Relaxed structures: F-43m CdTe(110) on I4/mmm Sr4As2O(001)

3 cells of CdTe(110) on 4 of Sr4As2O(001), with [1-10] along [010]; the film is strained by +4.9% and −1.1% in the plane and −0.9% along its normal. The learned potential PET-MAD placed the film on the substrate, for up to three pairs of terminations. DFT then relaxed up to 6 Å on each side of the interface, with the rest of the substrate held and the rest of the film rigid, and the same atoms of each slab alone.

The interface (24 As, 30 Cd, 12 O, 48 Sr and 30 Te atoms), relaxed in r2SCAN+rVV10:
144
Lattice="4.8388 0 0 0 19.3554 0 0 0 60.48" pbc="T T F"
Sr 0.001 0.007 7.654
Sr 0.001 4.846 7.654
Sr 0.001 9.684 7.654
Sr 0.001 14.523 7.654
As 2.416 2.415 8.187
As 2.416 7.254 8.187
As 2.416 12.093 8.187
As 2.416 16.931 8.187
O 0 -0.001 10.258
O 0 4.838 10.258
O 0 9.676 10.258
O 0 14.515 10.258
Sr 2.418 0 10.384
Sr 4.836 2.42 10.386
Sr 2.418 4.838 10.384
Sr 4.836 7.259 10.386
Sr 2.418 9.677 10.384
Sr 4.836 12.098 10.386
Sr 2.418 14.516 10.384
Sr 4.836 16.936 10.386
As 2.419 2.419 12.643
As 2.419 7.258 12.643
As 2.419 12.097 12.643
As 2.419 16.936 12.643
Sr 0 0 13.252
Sr 0 4.839 13.252
Sr 0 9.678 13.252
Sr 0 14.517 13.252
Sr 2.419 2.419 15.755
Sr 2.419 7.258 15.755
Sr 2.419 12.097 15.755
Sr 2.419 16.936 15.755
As 0 0 16.364
As 0 4.839 16.364
As 0 9.678 16.364
As 0 14.517 16.364
Sr 2.419 0 18.579
Sr 0 2.419 18.579
O 2.419 2.419 18.579
Sr 2.419 4.839 18.579
Sr 0 7.258 18.579
O 2.419 7.258 18.579
Sr 2.419 9.678 18.579
Sr 0 12.097 18.579
O 2.419 12.097 18.579
Sr 2.419 14.517 18.579
Sr 0 16.936 18.579
O 2.419 16.936 18.579
As 0 0 20.794
As 0 4.839 20.794
As 0 9.678 20.794
As 0 14.517 20.794
Sr 2.419 2.419 21.403
Sr 2.419 7.258 21.403
Sr 2.419 12.097 21.403
Sr 2.419 16.936 21.403
Sr 0 0 23.906
Sr 0 4.839 23.906
Sr 0 9.678 23.906
Sr 0 14.517 23.906
As 2.419 2.419 24.515
As 2.419 7.258 24.515
As 2.419 12.097 24.515
As 2.419 16.936 24.515
O 0 9.686 26.431
Sr 0 16.891 26.633
Sr 2.42 9.749 26.708
Sr 0 12.076 26.66
O 0 14.499 26.705
Sr 2.42 14.463 26.702
Sr 2.42 19.301 26.74
Sr 0 2.405 26.826
Sr 2.42 4.902 26.759
Sr 0 7.341 26.809
O 0 19.341 26.783
O 0.001 4.856 26.972
As 2.418 7.48 28.945
As 2.42 12.082 28.878
As 2.42 16.841 28.873
As 2.42 2.462 29.063
Sr 0.001 14.518 29.427
Sr 0.001 18.954 29.48
Sr 0.002 4.791 29.592
Sr 0.002 10.086 29.884
Cd 2.419 7.441 31.562
Cd 2.421 1.828 31.67
Te 4.838 12.682 32.212
Te 0 6.358 32.442
Te 0.002 0.461 32.486
Cd 2.418 13.896 32.881
Te 2.416 9.497 34.185
Te 2.422 3.186 34.336
Te 2.423 16.21 34.4
Cd 0.005 17.766 34.364
Cd 0.003 4.584 34.627
Cd 4.837 10.948 34.611
Te 0.002 0.028 36.683
Cd 2.421 1.573 36.683
Te 0.002 6.48 36.683
Cd 2.421 8.024 36.683
Te 0.002 12.932 36.683
Cd 2.421 14.476 36.683
Te 2.421 3.254 38.968
Cd 0.002 4.799 38.969
Te 2.421 9.706 38.968
Cd 0.002 11.25 38.969
Te 2.421 16.158 38.968
Cd 0.002 17.702 38.969
Te 0.002 0.028 41.254
Cd 2.421 1.573 41.255
Te 0.002 6.48 41.254
Cd 2.421 8.024 41.255
Te 0.002 12.932 41.254
Cd 2.421 14.476 41.255
Te 2.421 3.254 43.539
Cd 0.002 4.799 43.54
Te 2.421 9.706 43.539
Cd 0.002 11.25 43.54
Te 2.421 16.158 43.539
Cd 0.002 17.702 43.54
Te 0.002 0.028 45.825
Cd 2.421 1.573 45.826
Te 0.002 6.48 45.825
Cd 2.421 8.024 45.826
Te 0.002 12.932 45.825
Cd 2.421 14.476 45.826
Te 2.421 3.254 48.111
Cd 0.002 4.799 48.111
Te 2.421 9.706 48.111
Cd 0.002 11.25 48.111
Te 2.421 16.158 48.111
Cd 0.002 17.702 48.111
Te 0.002 0.06 50.366
Cd 2.424 1.605 50.449
Te 0.002 6.511 50.366
Cd 2.424 8.056 50.449
Te 0.002 12.963 50.366
Cd 2.424 14.508 50.449
Cd 0.008 4.315 52.088
Cd 0.008 10.767 52.088
Cd 0.008 17.218 52.088
Te 2.427 3.094 52.833
Te 2.427 9.546 52.833
Te 2.427 15.998 52.833

The strained slab of F-43m CdTe(110) alone (30 Cd and 30 Te atoms), relaxed in r2SCAN+rVV10:
60
Lattice="4.8388 0 0 0 19.3554 0 0 0 34.56" pbc="T T F"
Te 0.002 6.316 6.842
Te 0.004 12.77 6.842
Te 0.009 19.223 6.841
Cd 2.427 1.086 7.589
Cd 2.422 7.535 7.59
Cd 2.423 13.989 7.588
Cd 0.002 4.834 9.228
Cd 0.002 11.285 9.229
Cd 0.003 17.738 9.227
Te 2.42 3.286 9.31
Te 2.42 9.737 9.31
Te 2.42 16.19 9.308
Te 4.838 0.029 11.568
Cd 2.418 1.573 11.569
Te 4.838 6.48 11.568
Cd 2.418 8.025 11.569
Te 4.838 12.932 11.568
Cd 2.418 14.477 11.569
Te 2.419 3.255 13.854
Cd 4.838 4.799 13.854
Te 2.419 9.706 13.854
Cd 4.838 11.251 13.854
Te 2.419 16.158 13.854
Cd 4.838 17.703 13.854
Te 4.838 0.029 16.139
Cd 2.418 1.573 16.14
Te 4.838 6.48 16.139
Cd 2.418 8.025 16.14
Te 4.838 12.932 16.139
Cd 2.418 14.477 16.14
Te 2.419 3.255 18.425
Cd 4.838 4.799 18.426
Te 2.419 9.706 18.425
Cd 4.838 11.251 18.426
Te 2.419 16.158 18.425
Cd 4.838 17.703 18.426
Te 4.838 0.029 20.71
Cd 2.418 1.573 20.711
Te 4.838 6.48 20.71
Cd 2.418 8.025 20.711
Te 4.838 12.932 20.71
Cd 2.418 14.477 20.711
Te 2.419 3.255 22.996
Cd 4.838 4.799 22.997
Te 2.419 9.706 22.996
Cd 4.838 11.251 22.997
Te 2.419 16.158 22.996
Cd 4.838 17.703 22.997
Te 0 0.06 25.251
Cd 2.421 1.605 25.335
Te 0 6.512 25.251
Cd 2.421 8.057 25.335
Te 0 12.964 25.251
Cd 2.421 14.509 25.335
Cd 0.005 4.315 26.974
Cd 0.005 10.767 26.974
Cd 0.005 17.219 26.974
Te 2.425 3.095 27.719
Te 2.425 9.546 27.719
Te 2.425 15.998 27.719
